Relaxed structures: Fd-3m ZnRh2O4(110) on Pn-3m Cu2O(110)

1 cell of ZnRh2O4(110) on 2 of Cu2O(110), with [1-10] along [1-10]; the film is strained by −0.3% and −0.3% in the plane and +0.5% along its normal. The learned potential PET-MAD placed the film on the substrate, for up to three pairs of terminations. DFT then relaxed up to 6 Å on each side of the interface, with the rest of the substrate held and the rest of the film rigid, and the same atoms of each slab alone.

The strained slab of Fd-3m ZnRh2O4(110) alone (64 O, 32 Rh and 16 Zn atoms), relaxed in r2SCAN+rVV10:
112
Lattice="0 5.996 0 -8.4796 0 0 0 0 38.4" pbc="T T F"
O -4.719 1.965 7.198
Rh -2.599 2.183 7.249
O -0.447 2.391 7.197
Zn -6.831 2.178 7.362
O -2.656 0.704 8.477
O -2.521 3.654 8.482
Rh -4.635 0.65 8.656
Rh -0.543 3.704 8.653
O -6.675 0.708 8.761
O -6.979 3.643 8.76
Zn -1.548 0.716 10.091
O -4.786 1.985 10.126
O -0.388 2.375 10.126
Zn -3.629 3.643 10.095
Rh -6.829 5.174 10.137
Rh -6.828 2.176 10.169
O -0.403 5.125 10.192
O -4.776 5.228 10.194
O -6.734 0.651 11.544
O -6.925 3.703 11.544
Rh -4.701 0.654 11.656
Rh -0.478 3.704 11.655
O -2.659 0.684 11.764
O -2.519 3.677 11.765
Zn -7.886 0.677 13.158
O -4.633 2.06 13.158
Rh -2.589 2.181 13.157
O -0.545 2.298 13.157
Zn -5.773 3.682 13.158
O -0.551 5.053 13.158
Rh -2.589 5.178 13.159
O -4.625 5.301 13.159
O -2.668 0.681 14.55
O -2.511 3.681 14.55
Rh -4.708 0.681 14.668
Rh -0.47 3.677 14.669
O -6.748 0.684 14.785
O -6.909 3.676 14.787
Zn -1.534 0.684 16.179
O -4.791 2.055 16.179
Rh -6.829 2.18 16.18
O -0.386 2.303 16.18
Zn -3.646 3.675 16.179
O -0.393 5.058 16.179
Rh -6.829 5.179 16.178
O -4.785 5.296 16.178
O -6.751 0.683 17.572
O -6.908 3.679 17.571
Rh -4.71 0.679 17.691
Rh -0.468 3.679 17.689
O -2.669 0.678 17.808
O -2.509 3.682 17.806
Zn -7.886 0.677 19.2
O -4.633 2.06 19.2
Rh -2.589 2.181 19.199
O -0.545 2.298 19.199
Zn -5.773 3.682 19.2
O -0.551 5.053 19.2
Rh -2.589 5.178 19.201
O -4.625 5.301 19.201
O -2.668 0.681 20.592
O -2.511 3.681 20.593
Rh -4.708 0.681 20.71
Rh -0.47 3.677 20.712
O -6.748 0.684 20.827
O -6.909 3.676 20.829
Zn -1.534 0.684 22.221
O -4.791 2.055 22.221
Rh -6.829 2.18 22.222
O -0.386 2.303 22.222
Zn -3.646 3.675 22.221
O -0.393 5.058 22.221
Rh -6.829 5.179 22.22
O -4.785 5.296 22.22
O -6.751 0.683 23.613
O -6.908 3.679 23.613
Rh -4.71 0.679 23.733
Rh -0.468 3.679 23.731
O -2.509 3.682 23.848
O -2.669 0.678 23.85
Zn -7.886 0.677 25.242
O -4.633 2.06 25.242
Rh -2.589 2.181 25.241
O -0.545 2.298 25.241
Zn -5.773 3.682 25.242
O -0.551 5.053 25.242
Rh -2.589 5.178 25.243
O -4.625 5.301 25.243
O -2.661 0.68 26.628
O -2.516 3.682 26.636
Rh -4.705 0.702 26.747
Rh -0.475 3.655 26.745
O -6.731 0.691 26.846
O -6.918 3.66 26.874
O -4.79 2.111 28.227
O -0.408 2.241 28.221
Rh -6.817 5.16 28.245
Zn -1.568 0.634 28.269
Rh -6.834 2.189 28.256
Zn -3.636 3.7 28.31
O -0.379 4.975 28.302
O -4.792 5.367 28.275
O -6.991 3.677 29.618
O -6.649 0.694 29.662
Rh -4.586 0.708 29.772
Rh -0.562 3.589 29.757
O -2.579 0.622 29.92
O -2.552 3.655 29.932
Zn -7.736 5.801 30.816
Rh -2.635 5.132 31.204
O -4.473 5.574 31.278
O -0.611 4.78 31.386
